Relaxed surfaces of LiGa2Zn2CuSi6S6 (C2/m)

Miller indices refer to the conventional cell with roughly a = 59.9 Å, b = 3.8 Å, c = 6.2 Å, beta = 96.8°. A slab's termination, or an adsorbate's site, needn't be the most stable one. Unless it was free, the lattice is the bulk crystal's, which may come from another functional.

A (91-2) slab (10 Cu, 20 Ga, 10 Li, 60 S, 60 Si and 20 Zn atoms), relaxed in r2SCAN+rVV10 with the first 84 atoms held:
180
Lattice="9.8055 0 0 -4.3256 30.9302 0 0 0 27.7625" pbc="T T F"
Ga 3.471 3.562 11.264
S 3.189 16.075 11.275
Zn 1.904 0.013 11.397
Si 2.103 10.37 11.418
Si 1.591 12.678 11.41
Ga 1.77 22.864 11.36
Si 0.662 6.804 11.704
Si 0.15 9.112 11.696
Zn 0.349 19.468 11.718
S 8.869 3.406 11.84
Ga -3.843 27.547 11.755
Ga -1.218 15.919 11.851
Si 8.503 5.563 11.973
Si 6.995 12.476 11.982
S 7.353 0.028 12.083
Cu 6.866 2.249 12.083
S -0.215 23.687 12.168
Si 5.555 8.968 12.284
S 1.636 27.394 12.433
Zn 1.155 29.621 12.441
S -1.691 20.308 12.461
Si 4.101 5.45 12.568
S 2.49 1.958 12.662
Li 5.116 23.694 12.704
Li -0.286 26.081 12.734
S 6.665 16.887 12.777
Si 5.054 13.395 12.871
Zn 3.675 20.154 12.998
S 3.193 22.381 13.006
S -3.285 29.467 12.977
Si 3.601 9.877 13.154
S 5.045 26.088 13.271
Cu 2.29 16.596 13.356
S 1.802 18.817 13.355
Si 2.16 6.369 13.457
Si 0.652 13.282 13.465
Ga 0.568 2.926 13.587
S 0.286 15.439 13.599
Si -0.8 9.733 13.742
Si -1.312 12.041 13.734
Ga -1.133 22.228 13.684
Zn 4.481 30.307 13.721
Si 7.564 6.167 14.028
Si 7.052 8.475 14.02
Zn -2.554 18.832 14.042
Ga 3.06 26.911 14.079
S 5.966 2.77 14.164
Ga 5.685 15.283 14.175
Si 5.6 4.927 14.297
Si 4.092 11.84 14.306
Cu 3.963 1.613 14.407
S 0.124 30.322 14.407
S -3.118 23.051 14.492
Si 2.652 8.332 14.608
S 5.211 19.672 14.785
S -1.267 26.758 14.757
Zn -1.748 28.985 14.765
Si 1.198 4.814 14.891
S 9.392 1.321 14.985
Li 2.213 23.058 15.028
S 3.762 16.251 15.101
Li -3.189 25.445 15.058
Si 2.151 12.759 15.195
Zn 0.772 19.518 15.322
S 0.29 21.745 15.33
S 3.618 28.831 15.301
Si 0.698 9.241 15.478
S 2.142 25.452 15.595
Cu -0.613 15.959 15.679
S -1.101 18.181 15.679
Si -0.743 5.733 15.781
Si 7.555 12.646 15.789
Ga 7.47 2.29 15.911
S 7.189 14.803 15.922
Ga 5.769 21.592 16.008
Zn 1.577 29.671 16.045
Si 6.103 9.097 16.066
Si 5.59 11.405 16.058
Si 4.149 7.839 16.344
Si 4.661 5.531 16.352
Zn 4.349 18.196 16.366
Ga 0.157 26.275 16.403
S 3.063 2.134 16.488
Ga 2.782 14.647 16.499
S 4.387 21.874 7.732
Si 1.87 14.259 7.902
S 8.194 3.046 8.016
S -1.234 23.331 7.952
Zn 6.703 21.986 8.097
Li 0.521 25.012 8.09
Si 0.398 10.841 8.281
S 0.813 27.243 8.545
S 5.938 16.667 8.719
S -2.131 19.976 8.734
Zn -0.41 21.468 8.848
Si 4.09 13.444 8.932
Si 3.35 7.591 9.153
Si 2.59 9.858 9.169
Si 6.096 14.646 9.288
Cu -2.047 17.724 9.323
Ga 6.762 3.832 9.384
Si -0.921 7.274 9.411
Si 0.356 13.015 9.442
Zn 3.612 20.471 9.412
Ga 4.322 23.336 9.435
S 1.846 4.172 9.536
Si 4.475 11.192 9.497
Cu -0.105 2.855 9.636
Si 1.424 6.299 9.603
Ga 1.565 15.928 9.601
S 0.603 0.677 9.683
Si -1.132 9.633 9.753
S 2.49 24.438 9.845
Ga -0.554 28.04 9.983
S 4.72 28.05 9.993
S 1.394 20.908 10.089
Si 6.987 6.084 10.207
Li -1.714 24.31 10.208
Li 2.571 27.122 10.217
S 5.261 2.448 10.371
S -0.139 17.47 10.427
Zn 4.477 30.282 10.409
Si -1.73 13.957 10.451
Si 6.481 10.509 10.7
Zn 6.613 20.599 10.732
S 6.108 22.995 10.654
S -0.348 30.099 10.687
Cu 5.328 17.044 10.889
Si 4.923 7.081 11.006
S 4.699 19.364 10.99
S -1.924 26.568 11.008
Si 3.573 13.906 11.179
Si 2.679 4.302 16.584
Si 1.329 11.128 16.756
S 3.85 22.571 16.755
S -2.772 29.775 16.773
Cu 0.925 1.165 16.874
Zn 5.119 28.54 17.031
Si -0.229 7.7 17.063
S 2.275 19.04 17.076
S 5.624 26.144 17.109
S 6.391 0.738 17.336
Si 7.982 4.252 17.311
S 0.991 15.761 17.391
Zn -2.55 18.857 17.353
Li -0.644 22.017 17.545
Si -0.734 12.124 17.556
Li 3.64 24.829 17.554
S 0.532 28.231 17.674
S -2.794 21.089 17.769
Ga 2.481 21.099 17.78
S -0.563 24.701 17.917
Si 7.384 8.576 18.01
Cu 6.358 15.354 18.126
S 5.649 17.532 18.08
Ga 4.687 2.281 18.161
Si 4.828 11.91 18.16
S 4.406 14.037 18.227
Si 5.897 5.194 18.321
Si 1.777 7.017 18.266
Ga -2.395 25.803 18.327
Cu 8.299 0.485 18.439
Si 7.174 10.935 18.351
Ga -0.51 14.377 18.379
Zn -1.686 28.669 18.351
Si 0.157 3.563 18.474
Si 3.663 8.351 18.593
Si 2.902 10.618 18.61
Si 2.162 4.765 18.831
Zn 2.336 27.671 18.915
S 0.314 1.542 19.043
S 4.058 29.163 19.029
S 1.114 21.896 19.218
Si 5.854 7.368 19.482
S -1.941 15.163 19.747
Li 1.406 24.127 19.673
Zn 5.03 27.153 19.665
S 3.161 25.808 19.811
Si 4.382 3.95 19.861
S -2.461 27.265 20.031
